Relaxed structures from a DFT study of these cases:
- HfCl4 adsorbed on a full inhibitor layer of pyrrole (bound by pyrrole → C4H4N* + ½ H2; 4.0 per nm²) on bare Cu(111)
- the reaction [C4H4N]* + HfCl4 → Cl* + [C4H4N]HfCl3* at a full inhibitor layer of pyrrole (bound by pyrrole → C4H4N* + ½ H2; 4.0 per nm²) on bare Cu(111)
- the reaction HfCl4 → HfCl3* + Cl* at a full inhibitor layer of pyrrole (bound by pyrrole → C4H4N* + ½ H2; 4.0 per nm²) on bare Cu(111)
- HfCl4 adsorbed on a full inhibitor layer of pyrrole (bound by pyrrole → C4H4N* + ½ H2; 4.0 per nm²), less one molecule per cell, on bare Cu(111)
- the reaction HfCl4 → HfCl3* + Cl* at a full inhibitor layer of pyrrole (bound by pyrrole → C4H4N* + ½ H2; 4.0 per nm²), less one molecule per cell, on bare Cu(111)

They can include metastable forms and reference structures, such as a clean host or a free molecule. Learned potentials proposed many of the starting structures, and made any amorphous part.

A slab (C20Cl4Cu108H20HfN5), relaxed in r2SCAN+rVV10 with the first 54 atoms held:
158
Lattice="13.0813 0 0 -6.5407 11.3288 0 0 0 25" pbc="T T F"
Cu 2.907 0 6
Cu 7.267 0 6
Cu 11.628 0 6
Cu 0.727 1.259 6
Cu 5.087 1.259 6
Cu 9.448 1.259 6
Cu -1.454 2.518 6
Cu 2.907 2.518 6
Cu 7.267 2.518 6
Cu 0.727 3.776 6
Cu 5.087 3.776 6
Cu 9.448 3.776 6
Cu -1.454 5.035 6
Cu 2.907 5.035 6
Cu 7.267 5.035 6
Cu -3.634 6.294 6
Cu 0.727 6.294 6
Cu 5.087 6.294 6
Cu -1.454 7.553 6
Cu 2.907 7.553 6
Cu 7.267 7.553 6
Cu -3.634 8.811 6
Cu 0.727 8.811 6
Cu 5.087 8.811 6
Cu -5.814 10.07 6
Cu -1.453 10.07 6
Cu 2.907 10.07 6
Cu 1.454 0 8.056
Cu 5.814 0 8.056
Cu 10.174 0 8.056
Cu -0.727 1.259 8.056
Cu 3.634 1.259 8.056
Cu 7.994 1.259 8.056
Cu 1.454 2.518 8.056
Cu 5.814 2.518 8.056
Cu 10.174 2.518 8.056
Cu -0.727 3.776 8.056
Cu 3.634 3.776 8.056
Cu 7.994 3.776 8.056
Cu -2.907 5.035 8.056
Cu 1.454 5.035 8.056
Cu 5.814 5.035 8.056
Cu -0.727 6.294 8.056
Cu 3.634 6.294 8.056
Cu 7.994 6.294 8.056
Cu -2.907 7.553 8.056
Cu 1.454 7.553 8.056
Cu 5.814 7.553 8.056
Cu -5.087 8.811 8.056
Cu -0.727 8.811 8.056
Cu 3.634 8.811 8.056
Cu -2.907 10.07 8.056
Cu 1.454 10.07 8.056
Cu 5.814 10.07 8.056
Cu 4.346 5.03 10.049
Cu 2.167 1.236 10.1
Cu 6.531 1.235 10.114
Cu 10.899 1.258 10.124
Cu -0.013 2.491 10.109
Cu 4.364 2.494 10.081
Cu 8.725 2.504 10.09
Cu 10.892 3.748 10.107
Cu 2.17 3.766 10.059
Cu 6.537 3.782 10.083
Cu -0.013 5.026 10.101
Cu 8.718 5.005 10.136
Cu -2.203 6.26 10.092
Cu 2.155 6.303 10.136
Cu 6.545 6.294 10.094
Cu 0.001 7.522 10.084
Cu 8.704 7.532 10.088
Cu 4.345 7.555 10.085
Cu -2.176 8.813 10.074
Cu 2.187 8.806 10.102
Cu 4.341 10.045 10.136
Cu -4.377 10.068 10.096
Cu -0.011 10.072 10.12
Cu -2.166 11.321 10.141
Cu 2.146 11.305 10.146
Cu 6.527 11.309 10.099
Cu 6.545 8.786 10.158
Cu 5.049 6.26 12.035
Cu 0.71 8.765 12.047
Cu 9.419 1.244 12.116
Cu 2.894 2.525 12.088
Cu 7.254 2.547 12.061
Cu 0.767 3.748 12.072
Cu 5.067 3.804 12.079
Cu -1.478 5 12.12
Cu 2.919 4.997 12.071
Cu 9.456 6.275 12.137
Cu -1.489 7.519 12.052
Cu -3.635 8.803 12.051
Cu -3.602 11.318 12.123
Cu 5.048 11.311 12.11
Cu 0.745 1.24 12.154
Cu 5.049 1.352 12.185
Cu -1.398 2.513 12.191
Cu 9.429 3.726 12.204
Cu 7.24 5.008 12.159
Cu 0.701 6.252 12.214
Cu 2.92 7.54 12.178
Cu 7.267 7.52 12.215
Cu 5.104 8.766 12.163
Cu -1.475 9.983 12.194
Cu 7.272 10.048 12.162
Cu 2.849 10.073 12.209
Cu 7.237 0.015 12.256
N 7.638 6.746 13.977
N 6.482 0.069 14.139
N 0.474 6.014 14.109
C -2.08 3.782 14.19
C 5.698 1.195 14.313
H -1.721 4.81 14.253
C 3.651 7.757 14.345
C 2.51 8.618 14.338
C -0.905 10.324 14.337
Cl -5.8 11.261 14.251
H 6.162 2.169 14.416
C -1.269 2.652 14.438
C 9.653 3.357 14.432
H 5.873 5.593 14.39
H -3.559 7.679 14.386
H 1.481 8.297 14.432
H 1.99 4.558 14.52
H 3.637 6.684 14.47
H -1.153 7.347 14.502
H -0.494 9.335 14.483
C 3.001 9.919 14.54
C 4.369 0.841 14.622
H -0.201 2.658 14.598
H 8.792 3.999 14.575
C 4.765 8.595 14.56
C -2.21 10.757 14.643
C 6.868 5.869 14.718
C 8.79 6.953 14.714
N 4.362 9.889 14.746
H 5.779 8.296 14.778
H 2.411 10.792 14.763
H 3.57 1.51 14.906
N 11.04 1.604 14.891
C 9.746 2.026 14.855
C 1.198 5.176 14.928
C -0.43 6.659 14.923
H -3.045 10.143 14.947
H 8.941 1.404 15.219
C 7.507 5.558 15.908
C 8.736 6.245 15.902
C 0.769 5.295 16.236
C -0.277 6.244 16.234
Hf 5.434 11.297 16.189
H 7.118 4.927 16.693
H -3.595 6.244 16.678
H 1.155 4.757 17.088
H -0.843 6.584 17.087
Cl 6.619 9.451 17.075
Cl 0.221 1.654 17.188
Cl 3.554 11.319 17.578

A slab (C20Cl4Cu108H20HfN5), relaxed in r2SCAN+rVV10 with the first 54 atoms held:
158
Lattice="13.0813 0 0 -6.5407 11.3288 0 0 0 25" pbc="T T F"
Cu 2.907 0 6
Cu 7.267 0 6
Cu 11.628 0 6
Cu 0.727 1.259 6
Cu 5.087 1.259 6
Cu 9.448 1.259 6
Cu -1.454 2.518 6
Cu 2.907 2.518 6
Cu 7.267 2.518 6
Cu 0.727 3.776 6
Cu 5.087 3.776 6
Cu 9.448 3.776 6
Cu -1.454 5.035 6
Cu 2.907 5.035 6
Cu 7.267 5.035 6
Cu -3.634 6.294 6
Cu 0.727 6.294 6
Cu 5.087 6.294 6
Cu -1.454 7.553 6
Cu 2.907 7.553 6
Cu 7.267 7.553 6
Cu -3.634 8.811 6
Cu 0.727 8.811 6
Cu 5.087 8.811 6
Cu -5.814 10.07 6
Cu -1.453 10.07 6
Cu 2.907 10.07 6
Cu 1.454 0 8.056
Cu 5.814 0 8.056
Cu 10.174 0 8.056
Cu -0.727 1.259 8.056
Cu 3.634 1.259 8.056
Cu 7.994 1.259 8.056
Cu 1.454 2.518 8.056
Cu 5.814 2.518 8.056
Cu 10.174 2.518 8.056
Cu -0.727 3.776 8.056
Cu 3.634 3.776 8.056
Cu 7.994 3.776 8.056
Cu -2.907 5.035 8.056
Cu 1.454 5.035 8.056
Cu 5.814 5.035 8.056
Cu -0.727 6.294 8.056
Cu 3.634 6.294 8.056
Cu 7.994 6.294 8.056
Cu -2.907 7.553 8.056
Cu 1.454 7.553 8.056
Cu 5.814 7.553 8.056
Cu -5.087 8.811 8.056
Cu -0.727 8.811 8.056
Cu 3.634 8.811 8.056
Cu -2.907 10.07 8.056
Cu 1.454 10.07 8.056
Cu 5.814 10.07 8.056
Cu 4.375 0.001 10.14
Cu 2.16 1.243 10.091
Cu 6.532 1.227 10.119
Cu 10.91 1.242 10.117
Cu -0.022 2.49 10.121
Cu 4.359 2.49 10.086
Cu 8.717 2.511 10.095
Cu 2.164 3.777 10.088
Cu 6.531 3.765 10.064
Cu -0.024 5.033 10.11
Cu 4.33 5.031 10.066
Cu 8.726 5.008 10.111
Cu -2.197 6.265 10.093
Cu 2.176 6.285 10.106
Cu 6.553 6.297 10.079
Cu 0.001 7.528 10.065
Cu 8.706 7.533 10.091
Cu 4.341 7.565 10.124
Cu -2.175 8.818 10.079
Cu 2.199 8.798 10.124
Cu 6.527 8.772 10.132
Cu -4.369 10.06 10.077
Cu -0.015 10.077 10.102
Cu 2.161 11.294 10.122
Cu 6.526 11.322 10.124
Cu 10.894 3.756 10.165
Cu 4.366 10.068 10.157
Cu 5.101 6.261 12.024
Cu 0.691 8.787 12.026
Cu 9.425 1.252 12.06
Cu 2.892 2.527 12.072
Cu 7.233 2.521 12.076
Cu 0.712 3.771 12.079
Cu 5.079 3.798 12.059
Cu 7.232 4.995 12.086
Cu 0.7 6.297 12.14
Cu 9.449 6.275 12.116
Cu -1.471 7.55 12.056
Cu -3.624 8.801 12.063
Cu -5.787 10.044 12.083
Cu -3.631 11.295 12.106
Cu 11.661 0.028 12.194
Cu 0.768 1.249 12.18
Cu 5.028 1.341 12.211
Cu 11.628 2.49 12.205
Cu 9.385 3.752 12.23
Cu 2.895 4.967 12.163
Cu -1.442 5.064 12.204
Cu 2.901 7.505 12.2
Cu 7.297 7.503 12.22
Cu 5.115 8.766 12.211
Cu -1.482 10.023 12.199
Cu 2.879 10.042 12.2
Cu 0.723 11.303 12.213
N 2.409 6.598 13.91
N 7.619 7.205 14.101
N 6.665 0.006 14.159
H 4.072 5.281 14.239
C 6.094 1.252 14.276
H 6.717 2.138 14.347
C -1.055 4.027 14.342
C 5.496 9.851 14.345
C 3.525 10.873 14.314
N 4.9 11.112 14.336
N 11.326 2.831 14.404
C 9.975 3.19 14.408
C 9.825 4.578 14.399
C -1.93 5.124 14.363
H 0.585 7.598 14.402
C 4.53 8.843 14.383
C 3.255 9.509 14.369
C -0.909 10.437 14.358
H 9.356 0.339 14.479
C 4.712 1.163 14.54
Cl 1.157 1.404 14.486
H 0.016 4.04 14.491
C 3.046 5.516 14.496
H 6.12 5.748 14.543
H -3.842 8.556 14.461
H -0.695 9.389 14.523
H 6.558 9.749 14.525
H 8.912 5.115 14.623
H -1.665 6.146 14.586
C 1.239 6.763 14.619
H 4.715 7.811 14.637
H 2.301 9.07 14.609
C -2.12 11.106 14.61
H 9.223 2.459 14.656
H 4.046 1.972 14.802
C 6.931 6.349 14.93
C -4.505 7.811 14.885
H -3.061 10.669 14.911
C 2.307 5.044 15.577
C 1.164 5.849 15.662
Hf 12.153 1.287 15.967
H 2.582 4.241 16.243
C 7.435 6.417 16.217
C 8.49 7.356 16.188
H 0.382 5.78 16.402
Cl 10.026 1.198 16.997
H -3.985 7.678 17.021
H 7.077 5.868 17.074
Cl 6.609 10.844 17.156
Cl -0.098 3.057 17.289

A slab (C20Cu108H20N5), relaxed in r2SCAN+rVV10 with the first 54 atoms held:
153
Lattice="13.0813 0 0 -6.5407 11.3288 0 0 0 25" pbc="T T F"
Cu 2.907 0 6
Cu 7.267 0 6
Cu 11.628 0 6
Cu 0.727 1.259 6
Cu 5.087 1.259 6
Cu 9.448 1.259 6
Cu -1.454 2.518 6
Cu 2.907 2.518 6
Cu 7.267 2.518 6
Cu 0.727 3.776 6
Cu 5.087 3.776 6
Cu 9.448 3.776 6
Cu -1.454 5.035 6
Cu 2.907 5.035 6
Cu 7.267 5.035 6
Cu -3.634 6.294 6
Cu 0.727 6.294 6
Cu 5.087 6.294 6
Cu -1.454 7.553 6
Cu 2.907 7.553 6
Cu 7.267 7.553 6
Cu -3.634 8.811 6
Cu 0.727 8.811 6
Cu 5.087 8.811 6
Cu -5.814 10.07 6
Cu -1.453 10.07 6
Cu 2.907 10.07 6
Cu 1.454 0 8.056
Cu 5.814 0 8.056
Cu 10.174 0 8.056
Cu -0.727 1.259 8.056
Cu 3.634 1.259 8.056
Cu 7.994 1.259 8.056
Cu 1.454 2.518 8.056
Cu 5.814 2.518 8.056
Cu 10.174 2.518 8.056
Cu -0.727 3.776 8.056
Cu 3.634 3.776 8.056
Cu 7.994 3.776 8.056
Cu -2.907 5.035 8.056
Cu 1.454 5.035 8.056
Cu 5.814 5.035 8.056
Cu -0.727 6.294 8.056
Cu 3.634 6.294 8.056
Cu 7.994 6.294 8.056
Cu -2.907 7.553 8.056
Cu 1.454 7.553 8.056
Cu 5.814 7.553 8.056
Cu -5.087 8.811 8.056
Cu -0.727 8.811 8.056
Cu 3.634 8.811 8.056
Cu -2.907 10.07 8.056
Cu 1.454 10.07 8.056
Cu 5.814 10.07 8.056
Cu 2.174 1.243 10.074
Cu 6.53 1.223 10.113
Cu 10.912 1.245 10.114
Cu -0.036 2.499 10.105
Cu 4.358 2.492 10.089
Cu 8.718 2.5 10.083
Cu 2.167 3.776 10.087
Cu 6.532 3.767 10.06
Cu -0.018 5.032 10.113
Cu 4.332 5.032 10.067
Cu 8.724 5.012 10.107
Cu -2.196 6.263 10.101
Cu 2.182 6.286 10.112
Cu 6.551 6.299 10.084
Cu 0.003 7.529 10.068
Cu 8.707 7.53 10.1
Cu 4.341 7.566 10.139
Cu -2.176 8.813 10.079
Cu 2.203 8.796 10.135
Cu 6.525 8.773 10.143
Cu -4.369 10.059 10.077
Cu -0.014 10.073 10.103
Cu -2.169 11.325 10.143
Cu 2.158 11.285 10.123
Cu 6.522 11.309 10.088
Cu 10.895 3.764 10.16
Cu 4.361 10.064 10.162
Cu 9.417 1.232 12.049
Cu 5.098 6.256 12.039
Cu 0.692 8.788 12.037
Cu 0.768 1.253 12.099
Cu 2.872 2.508 12.095
Cu 7.228 2.52 12.059
Cu 0.723 3.752 12.085
Cu 5.075 3.794 12.061
Cu 7.225 4.997 12.088
Cu 0.715 6.299 12.134
Cu 9.453 6.267 12.14
Cu -1.467 7.558 12.065
Cu -3.624 8.807 12.06
Cu -5.775 10.057 12.086
Cu -3.649 11.317 12.128
Cu 11.708 0.034 12.167
Cu 5.027 1.341 12.202
Cu 11.625 2.495 12.226
Cu 9.364 3.751 12.18
Cu 2.895 4.958 12.158
Cu -1.422 5.094 12.211
Cu 2.897 7.505 12.24
Cu 7.302 7.5 12.227
Cu 5.107 8.752 12.236
Cu -1.49 10.027 12.191
Cu 2.871 10.035 12.225
Cu 0.709 11.303 12.226
N 2.379 6.608 13.956
N 11.225 2.997 14.134
N 7.619 7.285 14.125
N 5.031 11.086 14.142
N 6.607 0.023 14.158
H 4.033 5.267 14.237
C 6.01 1.257 14.294
H 6.615 2.157 14.346
C 9.9 3.369 14.285
C -1.131 4.157 14.263
C 5.489 9.794 14.286
C 3.663 11.012 14.254
H 9.611 0.582 14.365
H -0.054 4.116 14.381
H -3.785 8.576 14.421
H 6.546 9.598 14.428
C 3.232 9.684 14.447
C -0.942 10.432 14.376
H 9.14 2.621 14.468
C 9.779 4.754 14.501
C -1.977 5.269 14.476
C 3.022 5.524 14.53
H 0.571 7.616 14.471
C 4.426 8.894 14.474
H -0.705 9.385 14.51
C 4.64 1.133 14.595
H 6.051 5.928 14.629
C 1.232 6.789 14.693
C -2.159 11.074 14.664
H 3.958 1.933 14.844
H 8.884 5.282 14.799
H -1.682 6.266 14.763
H 4.505 7.867 14.791
H 2.25 9.369 14.763
C -4.508 7.917 14.887
C 6.871 6.529 14.994
H -3.087 10.607 14.958
C 2.304 5.06 15.627
C 1.168 5.874 15.736
C 8.429 7.578 16.22
H 2.597 4.257 16.287
C 7.333 6.687 16.289
H 0.394 5.815 16.486
H -4.05 7.934 17.042
H 6.927 6.222 17.174

A slab (C20Cu108H20N5), relaxed in r2SCAN+rVV10 with the first 54 atoms held:
153
Lattice="13.0813 0 0 -6.5407 11.3288 0 0 0 25" pbc="T T F"
Cu 2.907 0 6
Cu 7.267 0 6
Cu 11.628 0 6
Cu 0.727 1.259 6
Cu 5.087 1.259 6
Cu 9.448 1.259 6
Cu -1.454 2.518 6
Cu 2.907 2.518 6
Cu 7.267 2.518 6
Cu 0.727 3.776 6
Cu 5.087 3.776 6
Cu 9.448 3.776 6
Cu -1.454 5.035 6
Cu 2.907 5.035 6
Cu 7.267 5.035 6
Cu -3.634 6.294 6
Cu 0.727 6.294 6
Cu 5.087 6.294 6
Cu -1.454 7.553 6
Cu 2.907 7.553 6
Cu 7.267 7.553 6
Cu -3.634 8.811 6
Cu 0.727 8.811 6
Cu 5.087 8.811 6
Cu -5.814 10.07 6
Cu -1.453 10.07 6
Cu 2.907 10.07 6
Cu 1.454 0 8.056
Cu 5.814 0 8.056
Cu 10.174 0 8.056
Cu -0.727 1.259 8.056
Cu 3.634 1.259 8.056
Cu 7.994 1.259 8.056
Cu 1.454 2.518 8.056
Cu 5.814 2.518 8.056
Cu 10.174 2.518 8.056
Cu -0.727 3.776 8.056
Cu 3.634 3.776 8.056
Cu 7.994 3.776 8.056
Cu -2.907 5.035 8.056
Cu 1.454 5.035 8.056
Cu 5.814 5.035 8.056
Cu -0.727 6.294 8.056
Cu 3.634 6.294 8.056
Cu 7.994 6.294 8.056
Cu -2.907 7.553 8.056
Cu 1.454 7.553 8.056
Cu 5.814 7.553 8.056
Cu -5.087 8.811 8.056
Cu -0.727 8.811 8.056
Cu 3.634 8.811 8.056
Cu -2.907 10.07 8.056
Cu 1.454 10.07 8.056
Cu 5.814 10.07 8.056
Cu 6.523 3.759 10.047
Cu 2.177 1.242 10.075
Cu 6.527 1.221 10.109
Cu -0.016 2.505 10.085
Cu 4.356 2.491 10.09
Cu 8.729 2.494 10.105
Cu 10.893 3.739 10.136
Cu 2.164 3.769 10.072
Cu -0.018 5.034 10.133
Cu 4.342 5.035 10.058
Cu 8.716 5.025 10.096
Cu -2.219 6.255 10.131
Cu 2.152 6.296 10.131
Cu 6.535 6.309 10.085
Cu -0.001 7.515 10.088
Cu 8.721 7.534 10.084
Cu 4.341 7.558 10.104
Cu -2.163 8.81 10.075
Cu 2.185 8.813 10.102
Cu 6.55 8.781 10.11
Cu -4.358 10.07 10.062
Cu 0.001 10.066 10.116
Cu 4.354 10.052 10.143
Cu -2.164 11.323 10.149
Cu 6.497 11.315 10.111
Cu 8.711 0.015 10.179
Cu 10.894 1.219 10.17
Cu 7.21 2.53 12.034
Cu 7.184 4.989 12.034
Cu -3.615 8.847 12.035
Cu 2.907 0.001 12.139
Cu 0.768 1.217 12.099
Cu 2.872 2.518 12.1
Cu 0.751 3.747 12.104
Cu 5.043 3.796 12.085
Cu 9.364 3.824 12.133
Cu 2.916 5.001 12.087
Cu 5.061 6.247 12.085
Cu -1.488 7.52 12.062
Cu 5.172 8.7 12.139
Cu 0.706 8.754 12.061
Cu -5.754 10.064 12.072
Cu 5.029 1.343 12.208
Cu -1.347 2.47 12.155
Cu -1.488 5.002 12.185
Cu 0.712 6.259 12.246
Cu 9.413 6.297 12.235
Cu 2.912 7.53 12.175
Cu 7.318 7.522 12.191
Cu -1.466 10.008 12.192
Cu 2.847 10.039 12.15
Cu 0.708 11.316 12.225
Cu 9.448 1.302 12.261
Cu 5.124 11.232 12.274
N 8.25 6.935 13.918
N 6.604 0.028 14.142
N 9.953 2.137 14.063
N 4.66 10.376 14.087
N 0.716 6.213 14.162
C 5.961 1.235 14.299
C 11.313 2.294 14.276
C 9.403 3.388 14.266
H -3.367 8.448 14.316
C 5.255 9.143 14.279
C 3.302 10.172 14.271
H 11.93 1.417 14.418
H 6.533 2.152 14.369
H 8.335 3.502 14.395
H 6.76 5.452 14.365
H 6.329 9.068 14.417
C -0.902 10.39 14.357
H 2.641 11.017 14.409
H 2.52 5.128 14.546
H -0.603 9.358 14.5
C 4.6 1.052 14.61
C -1.464 3.63 14.622
C 10.396 4.33 14.618
H -1.107 7.245 14.588
C 4.286 8.164 14.587
C 3.036 8.82 14.583
C -4.094 7.769 14.744
C -2.142 10.983 14.66
C 7.458 6.178 14.768
H 3.889 1.82 14.876
H -0.501 4.011 14.933
H -2.855 5.347 14.939
H 4.483 7.144 14.88
H 2.086 8.399 14.886
C 1.667 5.642 14.973
C -0.216 6.784 14.995
H -3.049 10.479 14.962
C 7.689 6.525 16.079
C 8.676 7.542 16.066
C 1.349 5.853 16.303
C 0.137 6.585 16.317
H 7.206 6.099 16.946
H -3.973 8.041 16.919
H 1.919 5.521 17.157
H -0.416 6.915 17.183

A slab (C20Cu108H20N5), relaxed in r2SCAN+rVV10 with the first 54 atoms held:
153
Lattice="13.0813 0 0 -6.5407 11.3288 0 0 0 25" pbc="T T F"
Cu 2.907 0 6
Cu 7.267 0 6
Cu 11.628 0 6
Cu 0.727 1.259 6
Cu 5.087 1.259 6
Cu 9.448 1.259 6
Cu -1.454 2.518 6
Cu 2.907 2.518 6
Cu 7.267 2.518 6
Cu 0.727 3.776 6
Cu 5.087 3.776 6
Cu 9.448 3.776 6
Cu -1.454 5.035 6
Cu 2.907 5.035 6
Cu 7.267 5.035 6
Cu -3.634 6.294 6
Cu 0.727 6.294 6
Cu 5.087 6.294 6
Cu -1.454 7.553 6
Cu 2.907 7.553 6
Cu 7.267 7.553 6
Cu -3.634 8.811 6
Cu 0.727 8.811 6
Cu 5.087 8.811 6
Cu -5.814 10.07 6
Cu -1.453 10.07 6
Cu 2.907 10.07 6
Cu 1.454 0 8.056
Cu 5.814 0 8.056
Cu 10.174 0 8.056
Cu -0.727 1.259 8.056
Cu 3.634 1.259 8.056
Cu 7.994 1.259 8.056
Cu 1.454 2.518 8.056
Cu 5.814 2.518 8.056
Cu 10.174 2.518 8.056
Cu -0.727 3.776 8.056
Cu 3.634 3.776 8.056
Cu 7.994 3.776 8.056
Cu -2.907 5.035 8.056
Cu 1.454 5.035 8.056
Cu 5.814 5.035 8.056
Cu -0.727 6.294 8.056
Cu 3.634 6.294 8.056
Cu 7.994 6.294 8.056
Cu -2.907 7.553 8.056
Cu 1.454 7.553 8.056
Cu 5.814 7.553 8.056
Cu -5.087 8.811 8.056
Cu -0.727 8.811 8.056
Cu 3.634 8.811 8.056
Cu -2.907 10.07 8.056
Cu 1.454 10.07 8.056
Cu 5.814 10.07 8.056
Cu 2.178 1.229 10.081
Cu 6.54 1.245 10.122
Cu 10.869 1.232 10.104
Cu -0.032 2.487 10.077
Cu 4.372 2.53 10.114
Cu 8.741 2.507 10.137
Cu -2.176 3.778 10.137
Cu 2.183 3.763 10.056
Cu 6.52 3.763 10.109
Cu -0.009 5.02 10.095
Cu 4.354 5.029 10.088
Cu 8.733 4.993 10.099
Cu -2.182 6.259 10.077
Cu 2.156 6.286 10.14
Cu 6.528 6.283 10.084
Cu 0.008 7.529 10.081
Cu 4.343 7.546 10.139
Cu 8.713 7.539 10.062
Cu -2.189 8.811 10.063
Cu 2.195 8.807 10.114
Cu 6.506 8.798 10.117
Cu 4.333 10.033 10.136
Cu -4.365 10.064 10.09
Cu -0.005 10.074 10.115
Cu -2.182 11.322 10.129
Cu 6.523 11.302 10.075
Cu 2.15 11.321 10.19
Cu 0.751 3.691 12.038
Cu -1.486 7.553 12.017
Cu 0.716 1.211 12.11
Cu 5.034 1.319 12.126
Cu -1.439 2.501 12.125
Cu 2.862 2.474 12.069
Cu 7.288 2.551 12.103
Cu 2.875 4.971 12.093
Cu 7.324 5.044 12.077
Cu -3.635 6.316 12.086
Cu 5.117 6.264 12.103
Cu 7.3 7.528 12.107
Cu -3.67 8.789 12.093
Cu 0.734 8.766 12.065
Cu -1.495 9.967 12.128
Cu -5.795 10.057 12.115
Cu 5.122 11.292 12.079
Cu 9.444 1.23 12.211
Cu 5.099 3.808 12.212
Cu -1.41 5.042 12.202
Cu 0.694 6.254 12.221
Cu 2.875 7.46 12.187
Cu 2.863 10.081 12.21
Cu -3.659 11.311 12.178
Cu 7.176 0.012 12.267
Cu 9.504 3.85 12.256
Cu 5.166 8.757 12.255
N -0.507 5.707 13.911
N 4.872 4.44 14.045
N 6.132 0.006 14.078
H 11.59 2.54 14.147
C 10.51 2.735 14.132
N 4.5 8.675 14.143
N 9.627 1.66 14.151
H -1.844 7.358 14.245
C 5.199 1.004 14.288
C 3.527 7.699 14.267
C 3.847 9.878 14.266
C -1.076 10.146 14.282
H 5.509 2.036 14.406
H 0.835 4.119 14.432
H 6.626 5.622 14.394
H 3.806 6.67 14.449
H -0.521 9.224 14.391
H 4.4 10.801 14.382
H 3.023 3.465 14.486
C 2.26 8.279 14.467
C 2.462 9.692 14.455
C 3.951 0.449 14.643
C -2.421 10.382 14.638
C 8.473 2.142 14.694
C 9.893 3.882 14.693
C -1.117 6.684 14.687
H 1.748 10.451 14.735
H 7.633 1.481 14.833
C 0.255 4.958 14.792
C 5.707 5.226 14.809
H 1.364 7.748 14.764
C 3.807 4.112 14.856
H -2.699 4.816 14.928
H -3.15 9.637 14.921
H 3.075 0.998 14.95
C 8.597 3.484 15.057
H 7.841 4.082 15.54
C -0.748 6.553 16.006
C 3.977 4.658 16.115
C 0.136 5.448 16.073
C 5.195 5.374 16.084
H -1.084 7.168 16.827
H 5.64 5.939 16.888
H 3.306 4.552 16.953
H 0.621 5.058 16.953
